Relaxed structures from a DFT study of these cases:
- HfCl4 adsorbed on a full inhibitor layer of butanethiol (bound by BuSH → C4H9S* + ½ H2; 5.6 per nm²) on bare TiN(100)
- the reaction HfCl4 → HfCl3* + Cl* at a full inhibitor layer of butanethiol (bound by BuSH → C4H9S* + ½ H2; 5.6 per nm²) on bare TiN(100)
- the reaction [C4H9S]* + HfCl4 → Cl* + [C4H9S]HfCl3 at a full inhibitor layer of butanethiol (bound by BuSH → C4H9S* + ½ H2; 5.6 per nm²) on bare TiN(100)
- HfCl4 adsorbed on a full inhibitor layer of butanethiol (bound by BuSH → C4H9S* + ½ H2; 5.6 per nm²), less one molecule per cell, on bare TiN(100)
- the reaction [C4H9S]* + HfCl4 → Cl* + [C4H9S]HfCl3 at a full inhibitor layer of butanethiol (bound by BuSH → C4H9S* + ½ H2; 5.6 per nm²), less one molecule per cell, on bare TiN(100)

They can include metastable forms and reference structures, such as a clean host or a free molecule. Learned potentials proposed many of the starting structures, and made any amorphous part.

A slab (C40H90N80S10Ti80), relaxed in r2SCAN+rVV10 with the first 80 atoms held:
300
Lattice="13.3585 0 0 0 13.3585 0 0 0 27.5" pbc="T T F"
N 0 0 6
N 6.679 0 6
Ti 4.676 0.668 6
Ti 11.355 0.668 6
N 2.672 1.336 6
N 9.351 1.336 6
Ti 0.668 2.004 6
Ti 7.347 2.004 6
N 5.343 2.672 6
N 12.023 2.672 6
Ti 3.34 3.34 6
Ti 10.019 3.34 6
N 1.336 4.008 6
N 8.015 4.008 6
Ti 6.011 4.676 6
Ti 12.691 4.676 6
N 4.008 5.343 6
N 10.687 5.343 6
Ti 2.004 6.011 6
Ti 8.683 6.011 6
N 0 6.679 6
N 6.679 6.679 6
Ti 4.676 7.347 6
Ti 11.355 7.347 6
N 2.672 8.015 6
N 9.351 8.015 6
Ti 0.668 8.683 6
Ti 7.347 8.683 6
N 5.343 9.351 6
N 12.023 9.351 6
Ti 3.34 10.019 6
Ti 10.019 10.019 6
N 1.336 10.687 6
N 8.015 10.687 6
Ti 6.011 11.355 6
Ti 12.691 11.355 6
N 4.008 12.023 6
N 10.687 12.023 6
Ti 2.004 12.691 6
Ti 8.683 12.691 6
Ti 0 0 8.112
Ti 6.679 0 8.112
N 4.676 0.668 8.112
N 11.355 0.668 8.112
Ti 2.672 1.336 8.112
Ti 9.351 1.336 8.112
N 0.668 2.004 8.112
N 7.347 2.004 8.112
Ti 5.343 2.672 8.112
Ti 12.023 2.672 8.112
N 3.34 3.34 8.112
N 10.019 3.34 8.112
Ti 1.336 4.008 8.112
Ti 8.015 4.008 8.112
N 6.011 4.676 8.112
N 12.691 4.676 8.112
Ti 4.008 5.343 8.112
Ti 10.687 5.343 8.112
N 2.004 6.011 8.112
N 8.683 6.011 8.112
Ti 0 6.679 8.112
Ti 6.679 6.679 8.112
N 4.676 7.347 8.112
N 11.355 7.347 8.112
Ti 2.672 8.015 8.112
Ti 9.351 8.015 8.112
N 0.668 8.683 8.112
N 7.347 8.683 8.112
Ti 5.343 9.351 8.112
Ti 12.023 9.351 8.112
N 3.34 10.019 8.112
N 10.019 10.019 8.112
Ti 1.336 10.687 8.112
Ti 8.015 10.687 8.112
N 6.011 11.355 8.112
N 12.691 11.355 8.112
Ti 4.008 12.023 8.112
Ti 10.687 12.023 8.112
N 2.004 12.691 8.112
N 8.683 12.691 8.112
Ti 4.662 0.661 10.236
Ti 11.367 0.674 10.224
Ti 0.655 1.997 10.236
Ti 7.359 2.009 10.224
Ti 3.352 3.345 10.224
Ti 10.006 3.332 10.236
Ti 5.998 4.668 10.236
Ti 12.703 4.681 10.224
Ti 1.991 6.004 10.236
Ti 8.695 6.017 10.224
Ti 11.341 7.34 10.236
Ti 4.687 7.353 10.224
Ti 0.68 8.689 10.224
Ti 7.334 8.676 10.236
Ti 3.326 10.012 10.236
Ti 10.031 10.025 10.224
Ti 12.677 11.348 10.236
Ti 6.023 11.36 10.224
Ti 2.016 12.696 10.224
Ti 8.67 12.684 10.236
N 6.673 0.008 10.266
N 2.666 1.344 10.266
N 9.355 1.326 10.268
N 5.347 2.662 10.268
N 12.017 2.68 10.266
N 1.34 3.997 10.268
N 8.009 4.016 10.266
N 10.691 5.333 10.268
N 4.001 5.352 10.266
N 6.683 6.669 10.268
N 13.352 6.688 10.266
N 2.676 8.005 10.268
N 9.345 8.023 10.266
N 12.027 9.341 10.268
N 5.337 9.359 10.266
N 1.33 10.695 10.266
N 8.019 10.677 10.268
N 4.011 12.012 10.268
N 10.681 12.031 10.266
N 0.004 13.348 10.268
N 4.608 0.636 12.293
N 11.414 0.698 12.257
N 0.6 1.972 12.293
N 7.406 2.034 12.257
N 9.951 3.308 12.293
N 3.399 3.37 12.257
N 5.944 4.644 12.293
N 12.75 4.705 12.257
N 1.936 5.979 12.293
N 8.742 6.041 12.257
N 11.287 7.315 12.293
N 4.735 7.377 12.257
N 0.727 8.713 12.257
N 7.28 8.651 12.293
N 3.272 9.987 12.293
N 10.078 10.049 12.257
N 12.623 11.323 12.293
N 6.071 11.385 12.257
N 2.063 12.721 12.257
N 8.616 12.659 12.293
Ti 6.671 0.023 12.374
Ti 9.366 1.313 12.37
Ti 2.663 1.359 12.374
Ti 5.358 2.649 12.37
Ti 12.014 2.695 12.374
Ti 1.351 3.984 12.37
Ti 8.007 4.031 12.374
Ti 10.702 5.32 12.37
Ti 3.999 5.366 12.374
Ti 6.694 6.656 12.37
Ti 13.35 6.702 12.374
Ti 2.686 7.992 12.37
Ti 9.342 8.038 12.374
Ti 12.037 9.328 12.37
Ti 5.335 9.374 12.374
Ti 1.327 10.71 12.374
Ti 8.03 10.664 12.37
Ti 4.022 12 12.37
Ti 10.678 12.046 12.374
Ti 0.015 13.335 12.37
S 10.276 0.08 14.513
S 6.268 1.416 14.513
S 2.26 2.752 14.513
S 11.611 4.088 14.513
S 7.604 5.423 14.513
S 3.596 6.759 14.513
S 12.947 8.095 14.513
S 8.94 9.431 14.513
S 4.932 10.767 14.513
S 0.924 12.103 14.513
H 4.086 0.602 15.161
H 0.079 1.938 15.161
H 9.43 3.274 15.161
H 5.422 4.609 15.161
H 1.415 5.945 15.161
H 10.766 7.281 15.161
H 6.758 8.617 15.161
H 2.751 9.953 15.16
H 12.101 11.289 15.161
H 8.094 12.625 15.161
C 5.041 0.747 15.679
C 1.034 2.083 15.679
C 10.384 3.418 15.679
C 6.377 4.754 15.679
C 2.369 6.09 15.679
C 11.72 7.426 15.679
C 7.713 8.762 15.679
C 3.705 10.098 15.679
C 13.056 11.434 15.679
C 9.049 12.769 15.679
H 1.39 1.095 15.979
H 10.741 2.431 15.979
H 6.734 3.767 15.979
H 2.726 5.103 15.979
H 12.077 6.438 15.979
H 8.07 7.774 15.98
H 4.062 9.11 15.979
H 0.055 10.446 15.98
H 9.406 11.782 15.979
H 5.398 13.118 15.979
H 8.46 1.28 16.553
H 4.452 2.615 16.553
H 0.444 3.951 16.553
H 9.795 5.287 16.553
H 5.788 6.623 16.553
H 1.78 7.959 16.553
H 11.132 9.295 16.554
H 7.124 10.631 16.553
H 3.116 11.966 16.553
H 12.467 13.302 16.553
C 8.883 0.326 16.883
C 4.875 1.661 16.883
C 0.868 2.997 16.883
C 10.219 4.333 16.883
C 6.211 5.669 16.883
C 2.204 7.005 16.883
C 11.555 8.341 16.883
C 7.547 9.677 16.883
C 3.539 11.012 16.883
C 12.891 12.348 16.883
H 9.872 0.546 17.302
H 5.864 1.882 17.302
H 1.857 3.218 17.302
H 11.208 4.554 17.302
H 7.2 5.889 17.302
H 3.193 7.225 17.302
H 12.544 8.561 17.302
H 8.536 9.897 17.302
H 4.528 11.233 17.302
H 0.521 12.569 17.302
H 12.358 2.168 17.55
H 4.342 4.839 17.549
H 9.686 7.511 17.55
H 5.679 8.847 17.55
H 1.671 10.182 17.55
H 7.014 12.855 17.55
H 3.007 0.832 17.55
H 8.35 3.504 17.55
H 0.335 6.175 17.55
H 11.022 11.519 17.55
C 3.997 1.048 17.967
C 13.348 2.384 17.967
C 9.341 3.719 17.967
C 5.333 5.055 17.967
C 1.326 6.391 17.967
C 10.677 7.727 17.967
C 6.669 9.063 17.967
C 2.662 10.399 17.967
C 12.013 11.735 17.967
C 8.005 13.071 17.967
H 4.417 0.08 18.263
H 0.409 1.416 18.263
H 9.76 2.752 18.263
H 5.752 4.088 18.263
H 1.745 5.424 18.263
H 11.096 6.76 18.263
H 7.089 8.096 18.263
H 3.081 9.431 18.263
H 12.432 10.767 18.263
H 8.424 12.103 18.263
H 11.443 0.234 18.941
H 7.436 1.57 18.94
H 3.428 2.906 18.94
H 12.779 4.242 18.94
H 8.772 5.578 18.941
H 4.764 6.914 18.94
H 0.756 8.249 18.941
H 10.108 9.585 18.941
H 6.099 10.921 18.94
H 2.092 12.257 18.94
C 7.863 0.598 19.197
C 3.856 1.934 19.197
C 13.207 3.27 19.197
C 9.2 4.605 19.198
C 5.191 5.941 19.197
C 1.184 7.277 19.198
C 10.535 8.613 19.198
C 6.527 9.949 19.197
C 2.52 11.285 19.197
C 11.871 12.621 19.198
H 8.835 0.781 19.663
H 4.828 2.117 19.662
H 0.82 3.453 19.662
H 10.172 4.788 19.662
H 6.163 6.124 19.663
H 2.157 7.46 19.662
H 11.508 8.796 19.663
H 7.499 10.132 19.662
H 3.492 11.468 19.662
H 12.844 12.804 19.662
H 7.216 0.136 19.946
H 3.209 1.471 19.947
H 12.56 2.807 19.946
H 8.553 4.143 19.947
H 4.544 5.479 19.946
H 0.538 6.814 19.947
H 9.889 8.15 19.947
H 5.88 9.487 19.946
H 1.873 10.822 19.947
H 11.225 12.158 19.947

A slab (C40Cl4H90HfN80S10Ti80), relaxed in r2SCAN+rVV10 with the first 80 atoms held:
305
Lattice="13.3585 0 0 0 13.3585 0 0 0 32.5" pbc="T T F"
N 0 0 6
N 6.679 0 6
Ti 4.676 0.668 6
Ti 11.355 0.668 6
N 2.672 1.336 6
N 9.351 1.336 6
Ti 0.668 2.004 6
Ti 7.347 2.004 6
N 5.343 2.672 6
N 12.023 2.672 6
Ti 3.34 3.34 6
Ti 10.019 3.34 6
N 1.336 4.008 6
N 8.015 4.008 6
Ti 6.011 4.676 6
Ti 12.691 4.676 6
N 4.008 5.343 6
N 10.687 5.343 6
Ti 2.004 6.011 6
Ti 8.683 6.011 6
N 0 6.679 6
N 6.679 6.679 6
Ti 4.676 7.347 6
Ti 11.355 7.347 6
N 2.672 8.015 6
N 9.351 8.015 6
Ti 0.668 8.683 6
Ti 7.347 8.683 6
N 5.343 9.351 6
N 12.023 9.351 6
Ti 3.34 10.019 6
Ti 10.019 10.019 6
N 1.336 10.687 6
N 8.015 10.687 6
Ti 6.011 11.355 6
Ti 12.691 11.355 6
N 4.008 12.023 6
N 10.687 12.023 6
Ti 2.004 12.691 6
Ti 8.683 12.691 6
Ti 0 0 8.112
Ti 6.679 0 8.112
N 4.676 0.668 8.112
N 11.355 0.668 8.112
Ti 2.672 1.336 8.112
Ti 9.351 1.336 8.112
N 0.668 2.004 8.112
N 7.347 2.004 8.112
Ti 5.343 2.672 8.112
Ti 12.023 2.672 8.112
N 3.34 3.34 8.112
N 10.019 3.34 8.112
Ti 1.336 4.008 8.112
Ti 8.015 4.008 8.112
N 6.011 4.676 8.112
N 12.691 4.676 8.112
Ti 4.008 5.343 8.112
Ti 10.687 5.343 8.112
N 2.004 6.011 8.112
N 8.683 6.011 8.112
Ti 0 6.679 8.112
Ti 6.679 6.679 8.112
N 4.676 7.347 8.112
N 11.355 7.347 8.112
Ti 2.672 8.015 8.112
Ti 9.351 8.015 8.112
N 0.668 8.683 8.112
N 7.347 8.683 8.112
Ti 5.343 9.351 8.112
Ti 12.023 9.351 8.112
N 3.34 10.019 8.112
N 10.019 10.019 8.112
Ti 1.336 10.687 8.112
Ti 8.015 10.687 8.112
N 6.011 11.355 8.112
N 12.691 11.355 8.112
Ti 4.008 12.023 8.112
Ti 10.687 12.023 8.112
N 2.004 12.691 8.112
N 8.683 12.691 8.112
N 6.695 -0.001 10.239
Ti 11.376 0.645 10.248
Ti 4.7 0.71 10.223
Ti 7.319 2.019 10.214
N 5.34 2.67 10.217
Ti 5.979 4.625 10.222
N 10.685 5.333 10.25
Ti 8.69 6.007 10.221
Ti 11.354 7.317 10.216
Ti 4.629 7.376 10.212
N 9.345 8.018 10.247
Ti 0.706 8.689 10.235
Ti 7.336 8.689 10.207
N 12.029 9.35 10.244
N 5.337 9.36 10.245
Ti 3.31 10.007 10.228
Ti 10.02 10.041 10.208
Ti 6.028 11.354 10.201
Ti 12.722 11.365 10.226
N 10.7 12.018 10.25
Ti 2.01 12.678 10.238
Ti 8.696 12.673 10.222
N 2.682 1.335 10.275
N 9.352 1.333 10.276
Ti 0.67 1.996 10.263
N 12.018 2.66 10.271
Ti 3.356 3.342 10.259
Ti 10.016 3.344 10.253
N 1.331 4.002 10.276
N 8.006 4.011 10.253
N 3.991 5.352 10.265
Ti 1.978 6.016 10.251
N 6.659 6.672 10.253
N 13.35 6.674 10.252
N 2.66 8.011 10.286
N 1.34 10.693 10.256
N 8.022 10.677 10.264
N 4.022 12.025 10.267
N 0.016 13.355 10.275
Ti 12.679 4.658 10.415
N 7.344 2.03 12.233
N 5.946 4.657 12.237
Ti 6.674 6.696 12.239
N 4.677 7.411 12.226
Ti 12.025 9.369 12.211
N 3.338 10.028 12.242
N 6.067 11.384 12.225
N 11.357 0.617 12.323
N 4.742 0.652 12.265
Ti 9.35 1.322 12.305
N 9.959 3.332 12.336
N 3.383 3.368 12.335
Ti 10.608 5.365 12.34
N 1.979 6.018 12.3
N 8.629 6.034 12.308
N 11.335 7.376 12.307
N 0.64 8.711 12.257
N 7.276 8.652 12.251
N 10.064 10.04 12.253
Ti 8.029 10.622 12.35
N 12.704 11.312 12.303
Ti 4.041 11.995 12.291
N 8.693 12.648 12.261
N 2.077 12.68 12.268
Ti 2.732 1.387 12.37
N 0.684 1.962 12.357
Ti 12.004 2.595 12.385
Ti 1.329 3.97 12.364
Ti 7.955 4.004 12.377
Ti 3.993 5.343 12.374
Ti 13.349 6.712 12.367
Ti 9.344 8.012 12.352
Ti 5.343 9.373 12.403
Ti 0.043 13.308 12.387
Ti 6.718 13.33 12.366
Ti 10.659 12.029 12.519
N 12.652 4.66 12.569
Ti 2.697 8.021 12.661
Ti 1.37 10.731 12.734
Ti 5.442 2.567 12.956
S 9.031 9.025 14.516
S 7.21 0.862 14.575
S 4.012 1.452 14.639
S 6.827 4.224 14.6
S 4.045 6.659 14.565
Cl 2.019 9.415 14.64
S 5.44 10.526 14.589
S 1.068 12.419 14.647
Cl 1.374 3.609 14.82
Hf 12.544 4.656 14.797
Cl 10.335 5.733 14.805
S 0.266 6.915 14.794
S 10.541 12.53 14.823
S 11.238 2.512 14.861
H 12.749 9.099 15.146
H 6.926 8.041 15.187
H 11.514 7.864 15.419
C 7.932 8.08 15.62
C 12.55 8.131 15.621
H 8.307 7.056 15.679
H 3.444 3.408 15.938
H 2.446 5.465 15.934
H 3.894 9.241 15.904
H 5.672 13.036 15.945
H 8.735 4.309 15.995
H 8.986 11.132 16.003
H 12.539 11.818 16.019
H 7.959 2.748 16.134
C 7.768 3.818 16.103
C 3.387 5.973 16.126
C 4.84 9.727 16.107
H 0.5 10.65 16.113
C 0.26 11.712 16.127
H 7.297 12.382 16.108
C 6.72 13.31 16.078
H 12.058 0.691 16.158
C 3.867 2.434 16.153
H 10.629 10.565 16.208
C 10.004 11.46 16.203
C 11.998 1.761 16.354
H 4.131 5.228 16.422
H 5.545 8.941 16.372
H 13.004 2.155 16.504
H 4.897 2.6 16.467
H 2.093 1.449 16.859
H 2.493 7.753 16.937
H 7.429 9.703 16.938
H 4.11 11.589 16.89
C 7.943 8.738 16.995
C 12.852 8.155 17.122
C 3.084 1.721 17.237
H 6.347 1.708 17.25
Cl 12.684 4.817 17.237
H 6.765 5.368 17.203
C 3.199 6.977 17.249
C 4.696 10.728 17.238
C 6.908 0.777 17.343
H 8.978 8.963 17.26
H 10.161 1.533 17.438
C 7.067 4.327 17.354
H 0.105 7.291 17.386
H 0.086 9.038 17.367
C 0.744 12.305 17.45
H 1.837 12.38 17.45
H 3.588 0.779 17.487
H 7.956 1.07 17.457
C 11.091 2.098 17.53
H 10.816 3.152 17.48
H 6.139 3.773 17.532
H 4.145 7.475 17.468
H 5.682 11.112 17.512
C 10.084 12.208 17.522
H 9.43 13.08 17.468
H 0.364 13.324 17.569
H 11.012 7.225 17.696
H 10.958 8.975 17.696
H 11.097 12.592 17.675
H 6.331 7.57 17.843
C 11.584 8.12 17.962
C 7.349 7.884 18.106
H 2.282 3.434 18.246
H 7.938 6.965 18.188
H 3.011 9.801 18.185
H 1.752 5.751 18.254
H 8.863 4.822 18.427
C 2.951 2.598 18.477
C 2.676 6.283 18.505
C 4.023 10.115 18.46
H 12.6 11.143 18.474
H 5.409 13.08 18.45
C 6.434 0.063 18.603
C 7.963 4.214 18.582
H 0.86 10.496 18.598
H 8.658 10.982 18.556
C 0.29 11.43 18.622
H 3.927 3.045 18.71
H 8.318 3.183 18.673
H 4.552 9.201 18.744
C 9.67 11.361 18.721
H 3.396 5.518 18.816
H 10.313 10.479 18.799
H 7.036 12.521 18.77
C 11.753 1.835 18.875
H 12.736 2.319 18.88
H 11.93 0.762 18.995
H 1.717 8.025 19.374
C 7.341 8.605 19.448
H 6.786 9.545 19.386
H 3.501 12.003 19.389
H 1.47 1.377 19.475
C 11.874 8.121 19.455
C 2.435 1.838 19.688
H 5.805 1.811 19.708
C 2.414 7.235 19.665
H 12.457 7.239 19.732
H 12.447 9.005 19.747
C 3.972 11.053 19.657
C 6.476 0.958 19.833
H 6.905 5.664 19.801
H 8.358 8.844 19.767
C 7.258 4.632 19.865
H 3.127 1.041 19.973
H 7.479 1.354 20.012
C 10.926 2.359 20.04
H 10.804 3.442 19.963
H 3.333 7.714 20.008
H 10.953 8.113 20.043
H 4.975 11.277 20.027
C 0.448 12.065 19.998
C 9.723 12.135 20.03
H 9.094 13.027 19.984
H 9.929 1.912 20.05
H 6.387 4.001 20.055
H 13.201 12.967 20.097
H 6.88 7.998 20.229
H 1.482 12.344 20.193
H 10.741 12.461 20.254
H 1.977 6.706 20.515
H 3.4 10.617 20.479
H 2.308 2.495 20.552
H 6.165 0.419 20.73
H 7.919 4.556 20.73
H 0.137 11.37 20.782
H 9.376 11.525 20.867
H 11.399 2.139 20.999

A slab (C40Cl4H90HfN80S10Ti80), relaxed in r2SCAN+rVV10 with the first 80 atoms held:
305
Lattice="13.3585 0 0 0 13.3585 0 0 0 32.5" pbc="T T F"
N 0 0 6
N 6.679 0 6
Ti 4.676 0.668 6
Ti 11.355 0.668 6
N 2.672 1.336 6
N 9.351 1.336 6
Ti 0.668 2.004 6
Ti 7.347 2.004 6
N 5.343 2.672 6
N 12.023 2.672 6
Ti 3.34 3.34 6
Ti 10.019 3.34 6
N 1.336 4.008 6
N 8.015 4.008 6
Ti 6.011 4.676 6
Ti 12.691 4.676 6
N 4.008 5.343 6
N 10.687 5.343 6
Ti 2.004 6.011 6
Ti 8.683 6.011 6
N 0 6.679 6
N 6.679 6.679 6
Ti 4.676 7.347 6
Ti 11.355 7.347 6
N 2.672 8.015 6
N 9.351 8.015 6
Ti 0.668 8.683 6
Ti 7.347 8.683 6
N 5.343 9.351 6
N 12.023 9.351 6
Ti 3.34 10.019 6
Ti 10.019 10.019 6
N 1.336 10.687 6
N 8.015 10.687 6
Ti 6.011 11.355 6
Ti 12.691 11.355 6
N 4.008 12.023 6
N 10.687 12.023 6
Ti 2.004 12.691 6
Ti 8.683 12.691 6
Ti 0 0 8.112
Ti 6.679 0 8.112
N 4.676 0.668 8.112
N 11.355 0.668 8.112
Ti 2.672 1.336 8.112
Ti 9.351 1.336 8.112
N 0.668 2.004 8.112
N 7.347 2.004 8.112
Ti 5.343 2.672 8.112
Ti 12.023 2.672 8.112
N 3.34 3.34 8.112
N 10.019 3.34 8.112
Ti 1.336 4.008 8.112
Ti 8.015 4.008 8.112
N 6.011 4.676 8.112
N 12.691 4.676 8.112
Ti 4.008 5.343 8.112
Ti 10.687 5.343 8.112
N 2.004 6.011 8.112
N 8.683 6.011 8.112
Ti 0 6.679 8.112
Ti 6.679 6.679 8.112
N 4.676 7.347 8.112
N 11.355 7.347 8.112
Ti 2.672 8.015 8.112
Ti 9.351 8.015 8.112
N 0.668 8.683 8.112
N 7.347 8.683 8.112
Ti 5.343 9.351 8.112
Ti 12.023 9.351 8.112
N 3.34 10.019 8.112
N 10.019 10.019 8.112
Ti 1.336 10.687 8.112
Ti 8.015 10.687 8.112
N 6.011 11.355 8.112
N 12.691 11.355 8.112
Ti 4.008 12.023 8.112
Ti 10.687 12.023 8.112
N 2.004 12.691 8.112
N 8.683 12.691 8.112
Ti 4.685 0.687 10.237
Ti 11.366 0.66 10.24
Ti 7.313 2.009 10.22
Ti 5.987 4.646 10.223
Ti 1.983 5.994 10.23
Ti 8.689 6.01 10.236
Ti 11.325 7.32 10.234
Ti 4.66 7.351 10.212
N 2.659 8.016 10.246
Ti 0.656 8.677 10.238
Ti 7.353 8.666 10.213
N 12.023 9.345 10.246
Ti 3.332 10.033 10.215
Ti 10.035 10.009 10.221
N 8.023 10.678 10.231
Ti 6.013 11.365 10.204
Ti 12.693 11.377 10.217
N 10.701 12.015 10.236
Ti 2.027 12.706 10.217
Ti 8.717 12.687 10.21
N 6.691 13.355 10.239
N 0.016 0.005 10.297
N 9.348 1.332 10.277
N 2.686 1.354 10.28
Ti 0.672 2.007 10.282
N 5.339 2.669 10.251
N 12.024 2.665 10.279
Ti 10.019 3.323 10.261
Ti 3.365 3.355 10.254
N 1.331 4.003 10.265
N 8.01 4.005 10.261
Ti 12.677 4.675 10.267
N 10.677 5.325 10.253
N 3.996 5.355 10.26
N 6.67 6.67 10.257
N 13.343 6.678 10.263
N 9.343 8.009 10.25
N 5.34 9.357 10.256
N 1.333 10.692 10.265
N 4.021 12.024 10.273
N 7.319 2.004 12.221
N 5.964 4.68 12.237
Ti 2.655 8.026 12.247
Ti 12.013 9.343 12.242
Ti 8.052 10.67 12.22
N 6.076 11.38 12.233
N 8.735 12.616 12.219
N 2.085 12.724 12.204
N 4.745 0.627 12.296
N 11.355 0.66 12.332
Ti 9.317 1.287 12.339
N 3.372 3.4 12.298
Ti 10.664 5.316 12.349
N 1.978 6.04 12.292
N 8.644 6.002 12.321
Ti 6.653 6.693 12.265
N 11.32 7.348 12.311
N 4.669 7.4 12.266
N 7.314 8.684 12.307
N 3.279 10.004 12.272
N 10.036 10.019 12.326
N 12.688 11.322 12.263
Ti 2.74 1.356 12.405
N 0.702 1.989 12.39
Ti 12.001 2.628 12.404
N 9.98 3.295 12.368
Ti 1.295 4.035 12.354
Ti 8.004 3.986 12.376
N 12.669 4.672 12.362
Ti 13.322 6.711 12.383
N 0.66 8.704 12.381
Ti 5.341 9.373 12.362
Ti 1.328 10.704 12.377
Ti 4.031 11.958 12.388
Ti 0.056 13.332 12.411
Ti 6.673 13.356 12.358
Ti 4.002 5.385 12.464
Ti 9.323 8.003 12.483
Ti 10.719 12.027 12.457
Ti 5.383 2.719 12.792
S 7.594 0.592 14.515
S 5.063 10.66 14.51
S 1.387 12.179 14.524
S 3.769 2.144 14.598
S 6.853 3.938 14.562
H 6.784 7.948 14.639
S 4.355 6.281 14.714
Cl 1.4 4.323 14.765
Cl 10.411 5.146 14.8
S 9.154 8.187 14.803
S 10.998 12.407 14.762
S 12.938 7.069 14.938
S 12.309 2.417 15.042
H 1.979 7.311 14.962
H 1.108 8.838 15.243
H 11.825 10.195 15.275
H 10.072 10.276 15.311
H 7.516 6.538 15.427
C 7.528 7.631 15.379
H 8.398 11.829 15.377
C 1.16 7.779 15.519
C 10.974 10.801 15.621
H 5.317 0.682 15.727
H 2.993 10.25 15.679
C 7.701 12.596 15.731
H 10.234 1.452 15.804
H 4.115 8.88 15.816
H 6.708 12.143 15.762
H 3.639 0.123 15.856
C 4.289 0.999 15.916
H 8.429 2.689 15.898
C 4.035 9.97 15.855
Hf 12.599 4.735 16.002
C 7.483 3.184 16.095
H 4.849 4.406 16.095
H 13.008 12.197 16.115
C 4.175 5.255 16.214
C 0.667 11.82 16.154
C 11.006 2.05 16.291
H 3.163 4.856 16.257
H 0.629 10.739 16.317
H 6.76 2.413 16.362
H 10.538 2.992 16.601
C 7.183 8.261 16.722
H 7.443 9.326 16.681
H 6.096 8.218 16.838
H 8.453 4.869 17.012
C 1.423 7.607 17.003
H 9.157 0.023 17.109
H 1.436 0.237 17.08
C 10.995 10.914 17.14
C 8.096 13.118 17.106
H 4.76 2.624 17.246
C 7.61 4.2 17.211
H 6.709 4.815 17.247
H 1.599 6.545 17.215
H 2.367 8.117 17.207
H 5.622 10.315 17.248
C 4.555 10.529 17.176
H 4.474 11.621 17.156
H 11.597 0.257 17.31
H 7.553 0.686 17.316
C 4.153 1.714 17.259
H 11.072 8.773 17.35
H 2.466 12.186 17.286
C 1.424 12.516 17.276
H 3.118 2.05 17.393
C 11.627 1.334 17.494
C 4.481 6.029 17.485
H 5.518 6.367 17.487
H 3.87 6.933 17.518
H 11.993 11.169 17.494
H 10.341 11.729 17.459
H 12.682 1.607 17.578
H 9.495 9.462 17.567
Cl 0.643 3.99 17.817
Cl 11.191 5.525 17.813
H 8.917 7.523 17.783
H 12.767 7.656 17.753
H 0.22 9.208 17.798
C 10.548 9.621 17.8
C 7.835 7.596 17.925
H 7.484 6.568 17.989
C 0.367 8.134 17.961
H 8.294 11.167 17.998
H 6.717 11.891 18.188
C 7.787 12.113 18.209
H 5.6 0.492 18.283
C 4.573 0.842 18.434
H 3.971 8.889 18.433
C 3.864 9.979 18.417
H 2.787 10.18 18.368
H 3.947 13.306 18.445
H 8.686 2.861 18.484
C 7.804 3.497 18.549
C 0.783 12.251 18.637
H 13.096 12.56 18.595
H 9.88 1.376 18.749
H 6.955 2.823 18.719
H 3.215 4.748 18.662
C 4.211 5.198 18.735
C 10.927 1.681 18.804
H 4.918 4.363 18.771
H 0.774 11.173 18.838
H 10.933 2.77 18.924
C 7.498 8.304 19.228
H 7.857 9.336 19.234
C 10.76 9.641 19.305
C 0.756 7.861 19.408
H 6.416 8.332 19.375
H 11.805 9.849 19.546
H 1.52 0.696 19.578
H 8.815 5.108 19.583
H 0.894 6.788 19.565
C 8.167 12.61 19.596
C 7.956 4.449 19.727
H 1.692 8.363 19.67
C 4.445 10.549 19.706
H 4.385 11.639 19.724
H 9.244 12.763 19.685
H 7.679 0.206 19.817
C 4.464 1.55 19.778
H 7.069 5.075 19.849
H 10.496 8.683 19.76
H 5.499 10.283 19.808
H 10.153 10.418 19.78
C 1.466 12.982 19.782
H 3.467 1.971 19.921
H 5.179 2.372 19.856
H 2.483 12.621 19.939
C 11.571 1.041 20.024
C 4.314 6.016 20.015
H 3.573 6.819 20.022
H 11.553 13.307 19.965
H 12.612 1.353 20.121
H 5.3 6.476 20.116
H 7.938 7.793 20.087
H 13.345 8.2 20.102
H 7.868 11.897 20.368
H 4.66 0.863 20.605
H 3.918 10.169 20.583
H 8.106 3.9 20.658
H 0.919 12.847 20.717
H 11.048 1.33 20.937
H 4.142 5.399 20.898
